Relaxed surfaces of Ni5Al2 (Cccm)

Miller indices refer to the conventional cell with roughly a = 5.9 Å, b = 11.1 Å, c = 5.1 Å. A slab's termination, or an adsorbate's site, needn't be the most stable one. Unless it was free, the lattice is the bulk crystal's, which may come from another functional.

A (130) slab with CO added as an adsorbate (12 Al, 1 C, 30 Ni and 1 O atoms), relaxed in RPBE with the first 24 atoms held:
44
Lattice="5.1555 0 0 0 10.4981 0 0 0 22.6702" pbc="T T F"
Al 2.578 0.274 5.809
Ni 0 0.224 5.887
Ni 1.317 8.664 6.062
Ni 3.839 8.664 6.062
Ni 2.578 6.627 6.638
Al 0 6.684 6.833
Al 0 2.433 7.027
Ni 1.304 4.568 6.97
Ni 3.852 4.568 6.97
Ni 2.578 2.435 7.106
Ni 1.289 0.468 7.932
Ni 3.867 0.468 7.932
Al 2.578 8.644 8.143
Ni 0 8.858 8.079
Ni 0 5.289 8.936
Al 2.578 5.413 8.893
Ni 1.289 3.181 9.121
Ni 3.867 3.181 9.121
Ni 2.578 1.2 9.875
Al 0 1.214 10.006
Ni 1.289 9.574 10.085
Ni 3.867 9.574 10.085
Al 0 7.437 10.164
Ni 2.578 7.451 10.295
Ni 1.299 5.485 11.069
Ni 3.857 5.485 11.069
Ni 0 3.387 11.238
Al 2.578 3.201 11.304
Al 2.578 10.497 12.029
Ni 0 10.281 12.084
Ni 1.291 8.178 12.233
Ni 3.865 8.178 12.233
Al 0 6.225 13.148
Ni 2.578 6.247 13.108
Ni 1.312 4.1 13.25
Ni 3.843 4.1 13.25
Al 0 1.956 13.272
Ni 2.578 2.037 13.686
Ni 1.313 10.484 14.096
Ni 3.842 10.484 14.096
Ni 0 8.43 14.283
Al 2.578 8.388 14.361
C 2.578 3.77 14.697
O 2.578 3.938 15.876

A (130) slab with CO added as an adsorbate (12 Al, 1 C, 30 Ni and 1 O atoms), relaxed in RPBE with the first 24 atoms held:
44
Lattice="5.1555 0 0 0 10.4981 0 0 0 22.6702" pbc="T T F"
Al 2.578 0.274 5.809
Ni 0 0.224 5.887
Ni 1.317 8.664 6.062
Ni 3.839 8.664 6.062
Ni 2.578 6.627 6.638
Al 0 6.684 6.833
Al 0 2.433 7.027
Ni 1.304 4.568 6.97
Ni 3.852 4.568 6.97
Ni 2.578 2.435 7.106
Ni 1.289 0.468 7.932
Ni 3.867 0.468 7.932
Al 2.578 8.644 8.143
Ni 0 8.858 8.079
Ni 0 5.289 8.936
Al 2.578 5.413 8.893
Ni 1.289 3.181 9.121
Ni 3.867 3.181 9.121
Ni 2.578 1.2 9.875
Al 0 1.214 10.006
Ni 1.289 9.574 10.085
Ni 3.867 9.574 10.085
Al 0 7.437 10.164
Ni 2.578 7.451 10.295
Ni 1.302 5.498 11.061
Ni 3.854 5.498 11.061
Al 2.578 3.21 11.296
Ni 0 3.386 11.252
Al 2.578 10.488 12.029
Ni 0 10.253 12.099
Ni 1.304 8.142 12.243
Ni 3.851 8.142 12.243
Al 0 6.224 13.119
Ni 2.578 6.195 13.243
Al 0 1.952 13.296
Ni 1.302 4.099 13.253
Ni 3.854 4.099 13.253
Ni 2.578 1.997 13.517
Ni 1.312 10.48 14.108
Ni 3.844 10.48 14.108
Ni 0 8.43 14.282
Al 2.578 8.4 14.38
C 2.578 4.706 14.611
O 2.578 4.725 15.802

A (130) slab with CO added as an adsorbate (12 Al, 1 C, 30 Ni and 1 O atoms), relaxed in RPBE with the first 24 atoms held:
44
Lattice="5.1555 0 0 0 10.4981 0 0 0 22.6702" pbc="T T F"
Al 2.578 0.274 5.809
Ni 0 0.224 5.887
Ni 1.317 8.664 6.062
Ni 3.839 8.664 6.062
Ni 2.578 6.627 6.638
Al 0 6.684 6.833
Al 0 2.433 7.027
Ni 1.304 4.568 6.97
Ni 3.852 4.568 6.97
Ni 2.578 2.435 7.106
Ni 1.289 0.468 7.932
Ni 3.867 0.468 7.932
Al 2.578 8.644 8.143
Ni 0 8.858 8.079
Ni 0 5.289 8.936
Al 2.578 5.413 8.893
Ni 1.289 3.181 9.121
Ni 3.867 3.181 9.121
Ni 2.578 1.2 9.875
Al 0 1.214 10.006
Ni 1.289 9.574 10.085
Ni 3.867 9.574 10.085
Al 0 7.437 10.164
Ni 2.578 7.451 10.295
Ni 1.295 5.502 11.069
Ni 3.86 5.502 11.069
Ni 0 3.392 11.231
Al 2.578 3.216 11.282
Ni 0 10.305 12.097
Al 2.578 10.485 12.058
Ni 1.28 8.171 12.226
Ni 3.875 8.171 12.226
Ni 2.578 6.239 13.108
Ni 1.313 4.098 13.196
Ni 3.843 4.098 13.196
Al 0 6.229 13.172
Al 0 2 13.302
Ni 2.578 2.023 13.51
Ni 1.299 0.064 14.249
Ni 3.856 0.065 14.249
Al 2.578 8.432 14.288
Ni 0 8.5 14.31
C 0 9.937 15.617
O 0 10.081 16.799

A (130) slab with CO added as an adsorbate (12 Al, 1 C, 30 Ni and 1 O atoms), relaxed in RPBE with the first 24 atoms held:
44
Lattice="5.1555 0 0 0 10.4981 0 0 0 22.6702" pbc="T T F"
Al 2.578 0.274 5.809
Ni 0 0.224 5.887
Ni 1.317 8.664 6.062
Ni 3.839 8.664 6.062
Ni 2.578 6.627 6.638
Al 0 6.684 6.833
Al 0 2.433 7.027
Ni 1.304 4.568 6.97
Ni 3.852 4.568 6.97
Ni 2.578 2.435 7.106
Ni 1.289 0.468 7.932
Ni 3.867 0.468 7.932
Al 2.578 8.644 8.143
Ni 0 8.858 8.079
Ni 0 5.289 8.936
Al 2.578 5.413 8.893
Ni 1.289 3.181 9.121
Ni 3.867 3.181 9.121
Ni 2.578 1.2 9.875
Al 0 1.214 10.006
Ni 1.289 9.574 10.085
Ni 3.867 9.574 10.085
Al 0 7.437 10.164
Ni 2.578 7.451 10.295
Ni 1.292 5.473 11.046
Ni 3.864 5.473 11.046
Al 2.578 3.189 11.307
Ni 0 3.363 11.254
Al 2.578 0.017 12.018
Ni 0 10.339 12.052
Ni 1.266 8.219 12.281
Ni 3.889 8.219 12.28
Ni 2.578 6.225 13.026
Al 0 6.215 13.13
Ni 1.309 4.084 13.208
Ni 3.847 4.084 13.208
Al 0 1.97 13.384
Ni 2.578 2.012 13.563
Ni 1.306 10.444 14.064
Ni 3.851 10.444 14.064
Al 2.579 8.358 14.348
Ni 0.001 8.287 14.507
C 0.002 7.949 16.242
O 0.002 7.734 17.382

A (130) slab (12 Al and 30 Ni atoms), relaxed in RPBE with the first 24 atoms held:
42
Lattice="5.1555 0 0 0 10.4981 0 0 0 22.6702" pbc="T T F"
Al 2.578 0.274 5.809
Ni 0 0.224 5.887
Ni 1.317 8.664 6.062
Ni 3.839 8.664 6.062
Ni 2.578 6.627 6.638
Al 0 6.684 6.833
Al 0 2.433 7.027
Ni 1.304 4.568 6.97
Ni 3.852 4.568 6.97
Ni 2.578 2.435 7.106
Ni 1.289 0.468 7.932
Ni 3.867 0.468 7.932
Al 2.578 8.644 8.143
Ni 0 8.858 8.079
Ni 0 5.289 8.936
Al 2.578 5.413 8.893
Ni 1.289 3.181 9.121
Ni 3.867 3.181 9.121
Ni 2.578 1.2 9.875
Al 0 1.214 10.006
Ni 1.289 9.574 10.085
Ni 3.867 9.574 10.085
Al 0 7.437 10.164
Ni 2.578 7.451 10.295
Ni 1.296 5.496 11.067
Ni 3.86 5.496 11.067
Ni 0 3.393 11.233
Al 2.578 3.197 11.302
Al 2.578 0.013 12.03
Ni 0 10.286 12.093
Ni 1.29 8.179 12.239
Ni 3.865 8.179 12.239
Ni 2.578 6.222 13.096
Ni 1.306 4.087 13.206
Ni 3.85 4.087 13.206
Al 0 6.22 13.16
Al 0 1.968 13.314
Ni 2.578 2.029 13.557
Ni 1.316 10.489 14.109
Ni 3.839 10.489 14.109
Ni 0 8.431 14.287
Al 2.578 8.385 14.365
